Relaxed structures from a DFT study of N on O's site next to Si on Hf's site in HfZrO4 (Pc)

They can include metastable forms and reference structures, such as a clean host or a free molecule. Learned potentials proposed many of the starting structures, and made any amorphous part.

A periodic cell (Hf23NO95SiZr24, charge +3), relaxed in HSE06:
144
Lattice="-5.2703 -10.0914 5.0721 -5.2277 5.0457 -10.1443 5.2845 -5.0457 -10.1443" pbc="T T T"
Zr -0.085 -1.179 -17.729
O -1.376 -4.845 -16.486
O -1.354 0.188 -16.471
O -0.673 -2.174 -15.939
Hf -2.409 -6.217 -15.21
Hf 0.217 -3.844 -15.246
Hf -2.419 -1.171 -15.23
O -1.158 -4.826 -13.959
O -3.787 -0.176 -13.952
O -1.132 0.174 -13.955
O -3.773 -5.216 -13.946
O -4.463 -7.905 -13.389
O -1.823 -7.222 -13.381
O -4.481 -2.862 -13.446
O 0.756 -2.864 -13.439
O -1.9 -2.2 -13.444
Zr -0.056 -6.147 -12.805
Zr -2.72 -8.893 -12.664
Zr -5.378 -6.225 -12.68
Zr 2.51 -3.86 -12.668
Zr -0.131 -1.202 -12.683
Zr -2.755 1.179 -12.669
Zr -2.745 -3.868 -12.648
O -3.95 -10.263 -11.39
O 1.258 -5.269 -11.406
O -4.033 -5.223 -11.377
O -1.347 -5.16 -11.377
O 3.907 -4.829 -11.393
O -4.029 -0.193 -11.407
O -1.393 0.148 -11.407
O -1.231 -9.854 -11.308
O -3.184 -7.889 -10.861
O -5.912 -7.241 -10.867
O -3.317 -2.894 -10.859
O 1.933 -2.873 -10.865
O -0.743 -2.287 -10.931
O -5.941 -2.193 -10.882
O -3.355 2.19 -10.867
Hf -2.451 -11.308 -10.12
Si 0.113 -9.715 -10.145
Hf -5.029 -8.914 -10.128
Hf 2.887 -6.121 -10.087
Hf -5.085 -3.864 -10.128
Hf 0.214 -3.883 -10.125
Hf -2.446 -1.189 -10.144
Hf -5.07 1.174 -10.148
N 0.545 -7.969 -10.023
Hf -2.566 -6.171 -10.026
O -3.749 -10.237 -8.861
O -1.038 -10.009 -8.947
O 1.452 -5.196 -8.856
O -6.447 -4.866 -8.856
O -1.206 -4.846 -8.863
O 4.095 -4.849 -8.861
O -3.833 -0.19 -8.892
O -6.468 0.179 -8.881
O -1.19 0.172 -8.89
O -3.841 -5.19 -8.826
O 0.792 -7.811 -8.623
O -4.491 -7.858 -8.375
O -1.837 -7.248 -8.392
O 0.717 -2.855 -8.354
O -4.535 2.176 -8.35
O -1.916 -12.27 -8.309
O -7.156 -7.233 -8.33
O 3.382 -7.211 -8.322
O -4.551 -2.855 -8.322
O -7.179 -2.171 -8.332
O -1.92 -2.161 -8.329
Zr 2.517 -8.918 -7.654
Zr -2.759 -8.875 -7.578
Zr -5.42 -6.231 -7.561
Zr -0.155 -6.164 -7.591
Zr -8.024 -3.886 -7.601
Zr -2.783 -3.809 -7.552
Zr 2.495 -3.83 -7.568
Zr -5.397 -1.177 -7.594
Zr -0.132 -1.174 -7.605
Zr -2.775 1.156 -7.626
Zr -0.118 -11.355 -7.532
O 1.251 -10.255 -6.362
O -1.399 -9.923 -6.368
O -4.038 -10.29 -6.334
O -9.278 -5.243 -6.321
O -4.042 -5.223 -6.289
O 1.217 -5.2 -6.325
O -6.661 -4.854 -6.298
O -1.403 -4.87 -6.33
O -4.013 -0.183 -6.343
O -1.381 0.204 -6.338
O 1.867 -7.841 -5.956
O -0.732 -7.258 -5.854
O -3.357 -7.894 -5.83
O -5.989 -7.255 -5.788
O -3.348 -2.855 -5.755
O -8.594 -2.835 -5.806
O 1.921 -2.846 -5.783
O -5.949 -2.165 -5.757
O -0.72 -2.191 -5.803
O -3.33 2.184 -5.813
O -0.701 -12.277 -5.745
Hf -2.451 -11.267 -5.07
Hf -5.081 -8.943 -5.082
Hf 0.193 -8.91 -5.083
Hf -7.716 -6.231 -5.058
Hf -2.452 -6.222 -5.064
Hf 0.183 -3.855 -5.051
Hf -2.423 -1.166 -5.082
Hf 0.222 -13.961 -5.049
Hf -5.088 -3.866 -5.035
O -3.823 -10.274 -3.812
O -1.187 -9.908 -3.826
O -9.068 -5.22 -3.79
O -3.816 -5.226 -3.757
O -6.452 -4.879 -3.768
O -1.21 -4.859 -3.802
O -3.832 -0.178 -3.825
O -1.204 0.165 -3.804
O -1.914 -12.255 -3.25
O -4.536 -7.927 -3.294
O -1.904 -7.238 -3.287
O 0.696 -2.871 -3.253
O -1.951 -2.186 -3.255
O -7.176 -7.226 -3.242
O -4.552 -2.874 -3.186
Zr -5.412 -6.283 -2.573
Zr -0.149 -6.229 -2.553
Zr -2.769 -8.927 -2.541
Zr -2.786 -3.864 -2.526
Zr -0.16 -1.186 -2.528
O -4.029 -10.282 -1.265
O -1.406 -9.908 -1.257
O -1.453 -4.877 -1.264
O -4.097 -5.243 -1.197
O -0.825 -2.228 -0.753
O -3.354 -7.908 -0.74
O -5.953 -7.202 -0.69
O -3.459 -2.819 -0.52
Hf -2.444 -11.269 0.01
Hf -5.077 -8.936 -0.002
Hf -2.425 -6.272 0
O -3.941 -5.251 1.177
O -3.84 -10.288 1.264
O -4.567 -7.954 1.818

A periodic cell (Hf23NO95SiZr24, charge +2, net moment 1 μB), relaxed in HSE06:
144
Lattice="-5.2703 -10.0914 5.0721 -5.2277 5.0457 -10.1443 5.2845 -5.0457 -10.1443" pbc="T T T"
Zr -0.104 -1.165 -17.751
O -1.359 -4.871 -16.451
O -1.41 0.174 -16.468
O -0.682 -2.197 -15.946
Hf -2.431 -6.221 -15.206
Hf 0.172 -3.872 -15.182
Hf -2.42 -1.17 -15.199
O -3.808 -5.216 -13.945
O -1.177 -4.858 -13.931
O -3.787 -0.17 -13.934
O -1.125 0.151 -13.944
O -4.504 -7.877 -13.485
O -1.91 -7.201 -13.424
O -4.527 -2.863 -13.395
O 0.736 -2.886 -13.371
O -1.902 -2.192 -13.398
Zr -2.885 -8.86 -12.727
Zr -0.146 -6.255 -12.681
Zr -5.393 -6.194 -12.686
Zr -2.765 -3.872 -12.657
Zr -2.748 1.176 -12.667
Zr 2.478 -3.928 -12.64
Zr -0.162 -1.22 -12.648
O -4.103 -10.138 -11.537
O -4.017 -5.238 -11.395
O 1.235 -5.246 -11.395
O -1.38 -4.905 -11.387
O 3.865 -4.879 -11.393
O -4.031 -0.177 -11.385
O -1.389 0.171 -11.396
O -3.31 -7.912 -10.892
O -0.748 -7.38 -10.941
O -5.951 -7.255 -10.909
O -3.326 -2.865 -10.854
O 1.926 -2.863 -10.882
O -5.971 -2.208 -10.868
O -0.708 -2.199 -10.858
O -3.318 2.198 -10.873
Hf -5.073 -8.929 -10.187
Hf -2.435 -6.231 -10.137
Hf 2.839 -6.21 -10.108
Hf -5.06 -3.876 -10.128
Hf 0.198 -3.874 -10.132
Hf -2.442 -1.183 -10.127
Hf -5.057 1.178 -10.116
Hf 0.292 -8.832 -10.007
Si -2.769 -11.621 -9.728
O -3.717 -10.452 -9.042
O -3.805 -5.249 -8.871
O 1.454 -5.202 -8.866
O -1.182 -4.853 -8.873
O 4.084 -4.841 -8.874
O -3.783 -0.169 -8.86
O -1.177 0.191 -8.872
O -1.094 -9.8 -8.808
O -6.42 -4.889 -8.849
O -6.392 0.169 -8.848
O -1.946 -12.273 -8.455
O -4.492 -7.992 -8.369
O 3.384 -7.229 -8.351
O 0.807 -7.835 -8.305
O -7.132 -7.248 -8.35
O -1.875 -7.208 -8.345
O -4.528 -2.862 -8.345
O 0.722 -2.851 -8.342
O -7.14 -2.189 -8.344
O -1.908 -2.161 -8.318
O -4.485 2.189 -8.31
Zr -0.108 -11.222 -7.609
Zr -2.706 -8.915 -7.648
Zr 2.548 -8.886 -7.558
Zr -5.362 -6.271 -7.597
Zr -0.136 -6.175 -7.578
Zr -8.002 -3.862 -7.584
Zr -2.776 -3.859 -7.603
Zr 2.495 -3.844 -7.595
Zr -5.366 -1.181 -7.579
Zr -0.136 -1.181 -7.609
Zr -2.734 1.187 -7.632
O -4.009 -10.28 -6.413
O -9.285 -5.218 -6.375
O 1.228 -10.26 -6.33
O -1.394 -9.912 -6.32
O -4.025 -5.213 -6.331
O 1.222 -5.212 -6.312
O -6.649 -4.865 -6.282
O -1.4 -4.838 -6.322
O -4.002 -0.095 -6.32
O -1.372 0.27 -6.301
O -0.74 -12.306 -5.888
O -3.322 -7.899 -5.846
O 1.932 -7.905 -5.769
O -5.946 -7.239 -5.801
O -0.702 -7.222 -5.799
O -8.604 -2.845 -5.823
O -3.363 -2.816 -5.814
O 1.913 -2.841 -5.797
O -5.972 -2.182 -5.796
O -0.71 -2.153 -5.785
O -3.351 2.301 -5.592
Hf 0.167 -13.971 -5.121
Hf -2.441 -11.275 -5.086
Hf -5.05 -8.937 -5.114
Hf 0.186 -8.896 -5.059
Hf -7.703 -6.239 -5.064
Hf -2.434 -6.229 -5.082
Hf 0.18 -3.854 -5.055
Hf -5.074 -3.848 -5.065
Hf -2.44 -1.16 -5.065
O -9.093 -5.222 -3.872
O -3.824 -10.272 -3.841
O -1.203 -9.901 -3.805
O -3.825 -5.229 -3.817
O -1.197 -4.858 -3.79
O -3.832 -0.193 -3.79
O -1.193 0.18 -3.777
O -6.473 -4.801 -3.661
O -1.904 -12.264 -3.294
O -4.525 -7.92 -3.327
O -7.132 -7.239 -3.298
O -1.927 -7.223 -3.277
O -4.534 -2.856 -3.289
O 0.724 -2.857 -3.268
O -1.926 -2.182 -3.271
Zr -2.778 -8.914 -2.55
Zr -5.333 -6.227 -2.642
Zr -0.167 -6.226 -2.52
Zr -2.795 -3.851 -2.515
Zr -0.16 -1.214 -2.516
O -4.018 -10.276 -1.272
O -1.411 -9.907 -1.253
O -4.18 -5.145 -1.267
O -1.458 -4.878 -1.236
O -3.421 -7.855 -0.771
O -5.944 -7.123 -0.788
N -6.776 -6.065 -0.754
O -3.32 -2.826 -0.714
O -0.708 -2.192 -0.719
Hf -2.433 -11.283 0.003
Hf -5.034 -8.989 0.048
Hf -2.448 -6.245 0.03
O -3.832 -10.249 1.239
O -3.769 -5.191 1.291
O -4.556 -7.873 1.761

A periodic cell (Hf23NO95SiZr24, charge -1), relaxed in HSE06:
144
Lattice="-5.2703 -10.0914 5.0721 -5.2277 5.0457 -10.1443 5.2845 -5.0457 -10.1443" pbc="T T T"
Zr -0.102 -1.159 -17.75
O -1.403 -4.882 -16.45
O -1.435 0.148 -16.46
O -0.69 -2.207 -15.94
Hf -2.435 -6.262 -15.18
Hf 0.122 -3.928 -15.242
Hf -2.437 -1.184 -15.209
O -3.773 -5.198 -13.95
O -1.148 -4.854 -13.915
O -3.808 -0.193 -13.934
O -1.237 0.241 -13.935
O -4.491 -7.857 -13.493
O 0.865 -2.751 -13.528
O -1.89 -7.22 -13.384
O -4.504 -2.855 -13.405
O -1.844 -2.187 -13.416
Zr -5.37 -6.243 -12.667
Zr -2.752 -3.852 -12.659
Zr -2.773 1.207 -12.675
Zr -2.731 -8.974 -12.619
Zr -0.141 -6.273 -12.645
Zr 2.551 -4.011 -12.57
Zr -0.2 -1.052 -12.646
O -4.158 -10.096 -11.569
O -1.206 -9.74 -11.506
O -4.01 -5.21 -11.41
O 1.246 -5.231 -11.392
O 3.876 -4.934 -11.361
O -1.381 -4.841 -11.389
O -3.997 -0.178 -11.374
O -1.392 0.208 -11.382
O -3.321 -7.861 -10.874
O -5.967 -7.243 -10.894
O 1.919 -2.868 -10.892
O -3.314 -2.837 -10.862
O -5.931 -2.183 -10.866
O -0.692 -2.181 -10.864
O -3.338 2.216 -10.888
O -0.656 -7.176 -10.806
Hf 0.165 -8.969 -10.155
Hf -5.038 -8.945 -10.154
Hf 2.817 -6.284 -10.092
Hf -2.419 -6.222 -10.13
Hf -5.057 -3.87 -10.15
Hf 0.186 -3.861 -10.123
Hf -2.425 -1.164 -10.108
Hf -5.025 1.176 -10.096
Si -3.248 -11.902 -9.339
N -3.848 -10.389 -8.954
O -3.808 -5.215 -8.881
O 1.451 -5.217 -8.871
O -6.429 -4.865 -8.901
O 4.077 -4.856 -8.864
O -1.181 -4.846 -8.855
O -1.099 -9.829 -8.772
O -3.752 -0.143 -8.832
O -6.406 0.17 -8.85
O -1.155 0.206 -8.839
O -1.967 -12.334 -8.406
O -4.529 -2.851 -8.35
O -4.521 -7.934 -8.349
O 0.759 -7.881 -8.33
O -7.172 -7.205 -8.341
O -1.915 -7.208 -8.329
O 3.357 -7.247 -8.336
O 0.72 -2.857 -8.338
O -7.148 -2.174 -8.321
O -1.901 -2.18 -8.334
O -4.499 2.175 -8.268
Zr -2.747 -8.972 -7.678
Zr -0.148 -11.23 -7.627
Zr 2.468 -8.913 -7.598
Zr -5.384 -6.242 -7.626
Zr -0.153 -6.248 -7.605
Zr -8.036 -3.862 -7.642
Zr -2.767 -3.868 -7.6
Zr 2.488 -3.868 -7.593
Zr -5.38 -1.19 -7.582
Zr -0.142 -1.183 -7.587
Zr -2.69 1.258 -7.555
O -9.286 -5.204 -6.358
O -6.648 -4.838 -6.381
O -4.033 -10.26 -6.316
O 1.197 -10.276 -6.334
O -1.423 -9.934 -6.304
O -4.032 -5.223 -6.341
O 1.205 -5.236 -6.325
O -1.419 -4.865 -6.313
O -4.042 -0.107 -6.31
O -1.444 0.13 -6.297
O -0.757 -12.336 -5.874
O -3.321 -7.897 -5.825
O 1.917 -7.913 -5.787
O -5.959 -7.229 -5.84
O -0.701 -7.237 -5.786
O 1.9 -2.852 -5.797
O -8.594 -2.846 -5.834
O -3.356 -2.825 -5.824
O -5.952 -2.171 -5.767
O -0.722 -2.206 -5.78
O -3.356 2.336 -5.63
Hf 0.199 -13.951 -5.058
Hf -2.453 -11.276 -5.063
Hf -5.032 -8.866 -5.051
Hf 0.174 -8.918 -5.057
Hf -7.69 -6.187 -5.115
Hf -2.457 -6.241 -5.062
Hf -5.076 -3.886 -5.067
Hf 0.169 -3.888 -5.075
Hf -2.456 -1.196 -5.035
O -9.073 -5.237 -3.856
O -6.472 -4.876 -3.868
O -3.811 -10.274 -3.794
O -1.18 -9.929 -3.798
O -3.811 -5.197 -3.818
O -1.192 -4.864 -3.789
O -3.832 -0.163 -3.774
O -1.186 0.167 -3.763
O -7.17 -7.231 -3.357
O -1.916 -12.286 -3.282
O -4.477 -7.868 -3.324
O -1.891 -7.224 -3.259
O -4.536 -2.861 -3.278
O 0.699 -2.883 -3.271
O -1.921 -2.181 -3.241
Zr -2.783 -8.897 -2.525
Zr -5.46 -6.217 -2.477
Zr -0.143 -6.215 -2.52
Zr -2.778 -3.891 -2.519
Zr -0.13 -1.211 -2.518
O -4.055 -10.267 -1.263
O -1.407 -9.907 -1.268
O -3.972 -5.287 -1.249
O -1.38 -4.852 -1.24
O -5.935 -7.402 -0.95
O -3.294 -7.939 -0.685
O -3.358 -2.872 -0.735
O -0.706 -2.205 -0.686
Hf -2.457 -11.262 -0.011
Hf -5.103 -8.893 -0.008
Hf -2.437 -6.226 0.005
O -3.832 -10.293 1.268
O -3.815 -5.223 1.268
O -4.586 -7.887 1.768

A periodic cell (Hf23NO95SiZr24, charge +3), relaxed in DD-r2SCAN (20.5% exact exchange):
144
Lattice="-5.2573 -10.0683 5.0593 -5.2122 5.0342 -10.1186 5.2723 -5.0342 -10.1186" pbc="T T T"
Zr -0.079 -1.175 -17.683
O -1.359 -4.829 -16.442
O -1.337 0.192 -16.428
O -0.662 -2.164 -15.884
Hf -2.398 -6.199 -15.171
Hf 0.22 -3.84 -15.206
Hf -2.408 -1.166 -15.19
O -3.764 -5.21 -13.912
O -1.158 -4.81 -13.923
O -3.779 -0.182 -13.918
O -1.132 0.183 -13.921
O -4.471 -2.866 -13.399
O 0.751 -2.87 -13.393
O -1.898 -2.184 -13.401
O -4.455 -7.898 -13.343
O -1.823 -7.196 -13.338
Zr -0.052 -6.137 -12.769
Zr -0.124 -1.197 -12.652
Zr -2.706 -8.876 -12.63
Zr -5.358 -6.208 -12.647
Zr -2.73 -3.861 -12.612
Zr 2.51 -3.853 -12.636
Zr -2.741 1.174 -12.637
O -3.929 -10.243 -11.36
O 1.268 -5.263 -11.376
O 3.909 -4.815 -11.363
O -4.005 -0.196 -11.376
O -1.376 0.151 -11.377
O -1.218 -9.83 -11.278
O -4.009 -5.214 -11.348
O -1.331 -5.141 -11.342
O -0.735 -2.279 -10.892
O -3.169 -7.876 -10.82
O -5.889 -7.219 -10.826
O -3.301 -2.89 -10.816
O 1.935 -2.873 -10.823
O -5.919 -2.183 -10.838
O -3.337 2.181 -10.824
Hf -2.443 -11.282 -10.095
Si 0.113 -9.691 -10.118
Hf -5.012 -8.894 -10.103
Hf 2.882 -6.104 -10.063
Hf -5.068 -3.857 -10.101
Hf 0.216 -3.879 -10.1
Hf -2.435 -1.183 -10.118
Hf -5.052 1.168 -10.122
N 0.543 -7.949 -9.991
Hf -2.553 -6.156 -10
O -1.041 -9.973 -8.925
O -3.826 -0.197 -8.871
O -6.454 0.187 -8.861
O -1.189 0.179 -8.87
O -3.745 -10.223 -8.841
O -3.832 -5.187 -8.806
O 1.444 -5.193 -8.836
O -6.432 -4.847 -8.835
O -1.206 -4.827 -8.84
O 4.08 -4.829 -8.841
O 0.786 -7.803 -8.586
O -1.832 -7.224 -8.363
O -1.915 -12.229 -8.276
O -4.481 -7.852 -8.343
O -7.141 -7.205 -8.297
O 3.368 -7.182 -8.29
O -4.544 -2.86 -8.288
O 0.711 -2.86 -8.323
O -7.167 -2.153 -8.299
O -1.919 -2.145 -8.297
O -4.528 2.16 -8.318
Zr -2.743 -8.862 -7.563
Zr 2.514 -8.896 -7.635
Zr -0.147 -6.148 -7.569
Zr -7.998 -3.878 -7.58
Zr -5.378 -1.173 -7.574
Zr -0.126 -1.17 -7.586
Zr -2.762 1.152 -7.607
Zr -0.115 -11.326 -7.512
Zr -5.4 -6.216 -7.542
Zr -2.77 -3.802 -7.533
Zr 2.493 -3.823 -7.549
O -4.014 -10.271 -6.318
O 1.259 -10.234 -6.345
O -1.383 -9.897 -6.348
O -9.243 -5.234 -6.303
O -4.019 -5.215 -6.272
O 1.225 -5.189 -6.307
O -1.388 -4.855 -6.31
O -6.632 -4.839 -6.28
O -3.991 -0.186 -6.326
O -1.366 0.208 -6.321
O 1.866 -7.825 -5.928
O -3.339 -7.88 -5.804
O -5.965 -7.234 -5.759
O -0.723 -7.237 -5.825
O -8.565 -2.832 -5.778
O 1.923 -2.843 -5.755
O -0.711 -2.181 -5.775
O -3.314 2.174 -5.784
O -0.692 -12.245 -5.716
O -3.331 -2.852 -5.727
O -5.926 -2.155 -5.728
Hf -2.442 -11.24 -5.056
Hf -5.063 -8.924 -5.07
Hf 0.195 -8.892 -5.067
Hf -2.415 -1.161 -5.069
Hf 0.224 -13.931 -5.035
Hf -7.692 -6.214 -5.044
Hf -2.442 -6.207 -5.049
Hf -5.07 -3.859 -5.022
Hf 0.185 -3.848 -5.037
O -3.817 -10.258 -3.805
O -1.188 -9.878 -3.817
O -9.049 -5.215 -3.782
O -6.437 -4.862 -3.761
O -1.21 -4.84 -3.793
O -3.825 -0.184 -3.819
O -1.205 0.174 -3.797
O -3.809 -5.221 -3.749
O -4.529 -7.919 -3.275
O -1.904 -7.211 -3.267
O -1.915 -12.215 -3.23
O -7.163 -7.197 -3.22
O -4.545 -2.879 -3.168
O 0.69 -2.875 -3.233
O -1.95 -2.169 -3.236
Zr -5.392 -6.266 -2.566
Zr -2.758 -8.908 -2.535
Zr -0.144 -6.213 -2.544
Zr -2.774 -3.855 -2.517
Zr -0.155 -1.181 -2.521
O -4.007 -10.261 -1.26
O -1.392 -9.881 -1.252
O -1.439 -4.864 -1.258
O -4.082 -5.225 -1.191
O -3.341 -7.89 -0.727
O -5.932 -7.18 -0.672
O -0.819 -2.221 -0.739
O -3.44 -2.818 -0.504
Hf -2.436 -11.24 0.011
Hf -5.062 -8.917 -0.001
Hf -2.418 -6.253 0.001
O -3.941 -5.245 1.171
O -3.835 -10.27 1.259
O -4.562 -7.945 1.824

A periodic cell (Hf23NO95SiZr24, charge +2, net moment 1 μB), relaxed in DD-r2SCAN (20.5% exact exchange):
144
Lattice="-5.2573 -10.0683 5.0593 -5.2122 5.0342 -10.1186 5.2723 -5.0342 -10.1186" pbc="T T T"
Zr -0.101 -1.164 -17.705
O -1.347 -4.862 -16.409
O -1.398 0.173 -16.425
O -0.677 -2.192 -15.892
Hf -2.425 -6.209 -15.168
Hf -2.414 -1.169 -15.161
Hf 0.171 -3.87 -15.143
O -3.803 -5.215 -13.912
O -1.18 -4.844 -13.898
O -3.784 -0.181 -13.901
O -1.131 0.155 -13.91
O -4.495 -7.873 -13.438
O -1.912 -7.181 -13.381
O -4.523 -2.872 -13.351
O -1.904 -2.18 -13.353
O 0.727 -2.894 -13.327
Zr -2.867 -8.848 -12.684
Zr -5.375 -6.185 -12.653
Zr -0.143 -6.242 -12.65
Zr -2.756 -3.868 -12.625
Zr 2.476 -3.923 -12.608
Zr -0.16 -1.219 -12.617
Zr -2.74 1.168 -12.636
O -4.085 -10.125 -11.499
O -3.998 -5.234 -11.365
O 1.241 -5.242 -11.365
O -1.368 -4.895 -11.358
O 3.864 -4.868 -11.364
O -4.012 -0.184 -11.355
O -1.377 0.171 -11.366
O -0.747 -7.368 -10.908
O -5.933 -7.239 -10.869
O -3.3 -7.902 -10.846
O -3.314 -2.866 -10.813
O 1.924 -2.863 -10.844
O -5.953 -2.203 -10.829
O -0.703 -2.193 -10.818
O -3.306 2.185 -10.832
Hf -5.062 -8.914 -10.158
Hf -2.43 -6.217 -10.111
Hf 2.833 -6.196 -10.084
Hf -5.048 -3.872 -10.103
Hf 0.197 -3.871 -10.107
Hf -2.436 -1.181 -10.101
Hf -5.044 1.17 -10.091
Hf 0.291 -8.817 -9.982
Si -2.767 -11.595 -9.703
O -3.719 -10.439 -9.017
O -3.803 -5.247 -8.851
O -1.185 -4.839 -8.854
O 4.068 -4.826 -8.853
O -1.181 0.193 -8.853
O -1.1 -9.776 -8.796
O 1.444 -5.201 -8.846
O -6.411 -4.873 -8.828
O -3.781 -0.179 -8.839
O -6.384 0.174 -8.828
O -1.948 -12.237 -8.431
O -4.491 -7.987 -8.335
O 0.796 -7.832 -8.275
O -7.123 -7.223 -8.318
O -1.878 -7.184 -8.314
O 3.365 -7.204 -8.319
O -4.525 -2.87 -8.315
O 0.712 -2.859 -8.311
O -7.13 -2.177 -8.315
O -1.912 -2.149 -8.286
O -4.483 2.171 -8.281
Zr -0.109 -11.2 -7.593
Zr -2.701 -8.898 -7.628
Zr -5.35 -6.257 -7.575
Zr -0.134 -6.163 -7.558
Zr -7.98 -3.857 -7.566
Zr -2.768 -3.854 -7.584
Zr 2.489 -3.84 -7.576
Zr -5.353 -1.181 -7.561
Zr -0.135 -1.18 -7.59
Zr -2.728 1.181 -7.611
Zr 2.542 -8.871 -7.539
O -3.99 -10.265 -6.394
O -9.252 -5.214 -6.354
O 1.23 -10.244 -6.314
O -1.384 -9.89 -6.306
O -4.007 -5.208 -6.313
O 1.225 -5.206 -6.295
O -6.624 -4.854 -6.264
O -1.389 -4.827 -6.305
O -3.986 -0.102 -6.302
O -1.362 0.268 -6.286
O -0.736 -12.28 -5.864
O -3.312 -7.888 -5.818
O -5.928 -7.222 -5.772
O -0.697 -7.206 -5.772
O -8.579 -2.845 -5.797
O -3.352 -2.817 -5.788
O 1.91 -2.841 -5.77
O -5.954 -2.178 -5.769
O -0.705 -2.147 -5.758
O 1.929 -7.894 -5.742
O -3.341 2.29 -5.571
Hf 0.168 -13.943 -5.104
Hf -2.435 -11.25 -5.074
Hf -5.039 -8.924 -5.101
Hf -7.684 -6.225 -5.05
Hf -2.429 -6.215 -5.069
Hf -5.061 -3.846 -5.05
Hf -2.435 -1.159 -5.053
Hf 0.185 -8.882 -5.047
Hf 0.178 -3.85 -5.042
O -9.072 -5.218 -3.858
O -3.821 -10.26 -3.833
O -1.206 -9.877 -3.799
O -3.82 -5.226 -3.809
O -1.202 -4.843 -3.783
O -3.829 -0.2 -3.783
O -1.198 0.186 -3.771
O -6.457 -4.79 -3.652
O -1.907 -12.231 -3.278
O -4.522 -7.918 -3.309
O -7.122 -7.217 -3.279
O -1.931 -7.2 -3.26
O -4.527 -2.86 -3.274
O -1.927 -2.168 -3.254
O 0.713 -2.865 -3.249
Zr -5.318 -6.222 -2.632
Zr -2.769 -8.899 -2.544
Zr -0.166 -6.214 -2.514
Zr -2.786 -3.845 -2.51
Zr -0.158 -1.21 -2.511
O -4.003 -10.257 -1.267
O -4.163 -5.14 -1.26
O -1.402 -9.884 -1.249
O -1.447 -4.866 -1.232
O -3.413 -7.84 -0.761
O -5.931 -7.104 -0.773
N -6.77 -6.045 -0.751
O -3.31 -2.826 -0.701
O -0.704 -2.187 -0.705
Hf -2.431 -11.257 0.004
Hf -5.026 -8.968 0.045
Hf -2.446 -6.228 0.028
O -3.833 -10.236 1.235
O -3.769 -5.19 1.286
O -4.553 -7.868 1.766
